Relaxed surfaces of Cu5Si (P-62m)

Miller indices refer to the conventional cell with roughly a = 4.5 Å, c = 4.1 Å. A slab's termination, or an adsorbate's site, needn't be the most stable one. Unless it was free, the lattice is the bulk crystal's, which may come from another functional.

A (21-30) slab (30 Cu and 6 Si atoms), relaxed in r2SCAN with the first 19 atoms held:
36
Lattice="4.119 0 0 0 11.6445 0 0 0 22.8139" pbc="T T F"
Cu 2.059 0.24 5.957
Cu 2.059 9.416 6.415
Cu 0 1.552 6.471
Cu 0 10.739 6.78
Cu 2.059 6.951 6.891
Si 0 8.286 7.212
Cu 2.059 4.454 7.29
Cu 0 5.843 7.718
Cu 2.059 1.989 7.765
Cu 0 3.361 8.217
Cu 2.059 11.131 8.284
Si 0 0.832 8.731
Cu 2.059 8.589 8.701
Cu 2.059 6.076 9.232
Cu 0 9.981 9.212
Cu 2.059 3.633 9.702
Cu 0 7.486 9.692
Cu 2.059 1.103 10.142
Si 0 4.991 10.172
Cu 0 2.516 10.632
Cu 2.059 10.227 10.692
Cu 0 11.629 11.055
Cu 2.059 7.785 11.158
Cu 2.059 5.205 11.613
Si 0 9.157 11.596
Cu 0 6.604 11.99
Cu 2.059 2.706 12.241
Cu 2.059 0.302 12.649
Cu 0 4.025 12.704
Si 0 1.562 12.89
Cu 2.059 9.432 13.077
Cu 0 10.787 13.414
Cu 2.059 6.939 13.612
Cu 0 8.283 13.857
Cu 2.059 4.582 14.041
Si 0 5.836 14.259

A (21-30) slab (30 Cu and 6 Si atoms), relaxed in r2SCAN with the first 19 atoms held:
36
Lattice="4.119 0 0 0 11.6445 0 0 0 22.8139" pbc="T T F"
Si 0 5.85 6.055
Cu 2.059 4.6 6.291
Cu 0 8.298 6.436
Cu 2.059 6.958 6.703
Cu 0 10.793 6.859
Cu 2.059 9.444 7.245
Si 0 1.59 7.389
Cu 2.059 0.319 7.638
Cu 0 4.052 7.63
Cu 2.059 2.724 8.077
Cu 0 6.625 8.319
Cu 2.059 5.262 8.731
Si 0 9.149 8.701
Cu 0 0 9.181
Cu 2.059 7.792 9.171
Cu 2.059 10.235 9.642
Cu 0 2.495 9.662
Si 0 4.991 10.142
Cu 2.059 1.103 10.172
Cu 2.059 3.617 10.591
Cu 0 7.499 10.662
Cu 2.059 6.064 11.092
Cu 0 9.989 11.12
Si 0 0.844 11.531
Cu 2.059 8.611 11.579
Cu 2.059 11.144 12.033
Cu 0 3.371 12.089
Cu 2.059 1.997 12.541
Cu 0 5.843 12.608
Cu 2.059 4.454 13.02
Si 0 8.294 13.101
Cu 2.059 6.968 13.407
Cu 0 10.746 13.539
Cu 0 1.546 13.811
Cu 2.059 9.422 13.882
Cu 2.059 0.25 14.354

A (21-30) slab with CH3 added as an adsorbate (1 C, 60 Cu, 3 H and 12 Si atoms), relaxed in r2SCAN with the first 38 atoms held:
76
Lattice="8.2379 0 0 0 11.6445 0 0 0 22.8139" pbc="T T F"
Cu 2.059 0.24 5.957
Cu 6.178 0.24 5.957
Cu 2.059 9.416 6.415
Cu 6.178 9.416 6.415
Cu 0 1.552 6.471
Cu 4.119 1.552 6.471
Cu 0 10.739 6.78
Cu 4.119 10.739 6.78
Cu 2.059 6.951 6.891
Cu 6.178 6.951 6.891
Si 0 8.286 7.212
Si 4.119 8.286 7.212
Cu 2.059 4.454 7.29
Cu 6.178 4.454 7.29
Cu 0 5.843 7.718
Cu 4.119 5.843 7.718
Cu 2.059 1.989 7.765
Cu 6.178 1.989 7.765
Cu 0 3.361 8.217
Cu 4.119 3.361 8.217
Cu 2.059 11.131 8.284
Cu 6.178 11.131 8.284
Si 0 0.832 8.731
Si 4.119 0.832 8.731
Cu 2.059 8.589 8.701
Cu 6.178 8.589 8.701
Cu 2.059 6.076 9.232
Cu 6.178 6.076 9.232
Cu 0 9.981 9.212
Cu 4.119 9.981 9.212
Cu 2.059 3.633 9.702
Cu 6.178 3.633 9.702
Cu 0 7.486 9.692
Cu 4.119 7.486 9.692
Cu 2.059 1.103 10.142
Cu 6.178 1.103 10.142
Si 0 4.991 10.172
Si 4.119 4.991 10.172
Cu 4.119 2.506 10.612
Cu 0 2.537 10.653
Cu 2.06 10.226 10.69
Cu 6.178 10.226 10.69
Cu 0 11.639 11.052
Cu 4.119 11.622 11.053
Cu 2.045 7.778 11.158
Cu 6.193 7.778 11.158
Cu 2.053 5.205 11.581
Cu 6.185 5.205 11.581
Si 4.119 9.142 11.593
Si 0 9.158 11.596
Cu 0 6.57 12.048
Cu 4.119 6.605 11.981
Cu 2.048 2.708 12.223
Cu 6.19 2.708 12.223
Cu 4.119 4.035 12.639
Cu 2.059 0.304 12.651
Cu 6.179 0.304 12.651
Cu 0 4.049 12.815
Si 0 1.569 12.906
Si 4.119 1.571 12.872
Cu 2.062 9.429 13.078
Cu 6.176 9.429 13.078
Cu 0 10.789 13.409
Cu 4.119 10.784 13.408
Cu 2.044 6.924 13.592
Cu 6.194 6.924 13.592
Cu 0 8.278 13.841
Cu 4.119 8.27 13.85
Cu 2.101 4.574 13.983
Cu 6.137 4.574 13.983
Si 4.119 5.842 14.26
Si 0 5.843 14.504
C 0 5.781 16.411
H 0 4.742 16.747
H 0.888 6.275 16.805
H 7.35 6.275 16.805

A (21-30) slab with CH3 added as an adsorbate (1 C, 60 Cu, 3 H and 12 Si atoms), relaxed in r2SCAN with the first 38 atoms held:
76
Lattice="8.2379 0 0 0 11.6445 0 0 0 22.8139" pbc="T T F"
Si 0 5.85 6.055
Si 4.119 5.85 6.055
Cu 2.059 4.6 6.291
Cu 6.178 4.6 6.291
Cu 0 8.298 6.436
Cu 4.119 8.298 6.436
Cu 2.059 6.958 6.703
Cu 6.178 6.958 6.703
Cu 0 10.793 6.859
Cu 4.119 10.793 6.859
Cu 2.059 9.444 7.245
Cu 6.178 9.444 7.245
Si 0 1.59 7.389
Si 4.119 1.59 7.389
Cu 2.059 0.319 7.638
Cu 6.178 0.319 7.638
Cu 0 4.052 7.63
Cu 4.119 4.052 7.63
Cu 2.059 2.724 8.077
Cu 6.178 2.724 8.077
Cu 0 6.625 8.319
Cu 4.119 6.625 8.319
Cu 2.059 5.262 8.731
Cu 6.178 5.262 8.731
Si 0 9.149 8.701
Si 4.119 9.149 8.701
Cu 0 0 9.181
Cu 4.119 0 9.181
Cu 2.059 7.792 9.171
Cu 6.178 7.792 9.171
Cu 2.059 10.235 9.642
Cu 6.178 10.235 9.642
Cu 0 2.495 9.662
Cu 4.119 2.495 9.662
Si 0 4.991 10.142
Si 4.119 4.991 10.142
Cu 2.059 1.103 10.172
Cu 6.178 1.103 10.172
Cu 2.061 3.621 10.582
Cu 6.178 3.613 10.584
Cu 0.001 7.499 10.66
Cu 4.12 7.504 10.654
Cu 2.061 6.072 11.078
Cu 6.178 6.065 11.083
Cu 0.002 10.003 11.1
Cu 4.115 10 11.124
Si 4.117 0.86 11.524
Si 8.232 0.896 11.584
Cu 2.057 8.619 11.563
Cu 6.182 8.613 11.564
Cu 6.162 11.149 12.033
Cu 0 3.376 12.083
Cu 4.128 3.38 12.087
Cu 2.055 11.176 12.075
Cu 2.068 2.018 12.516
Cu 6.205 2.002 12.553
Cu 0.001 5.845 12.605
Cu 4.121 5.853 12.6
Cu 2.063 4.471 12.994
Cu 6.181 4.461 13.011
Si 4.108 8.309 13.082
Si 8.231 8.299 13.094
Cu 2.057 6.987 13.393
Cu 6.177 6.98 13.395
Cu 8.205 10.738 13.497
Cu 4.068 10.769 13.577
Cu 4.125 1.559 13.788
Cu 0.026 1.592 13.92
Cu 2.043 9.44 13.868
Cu 6.145 9.43 13.867
Cu 6.15 0.246 14.339
Cu 1.989 0.285 14.438
C 0.83 1.446 15.789
H 0.701 2.524 15.93
H 1.854 1.251 16.173
H 0.149 0.901 16.441
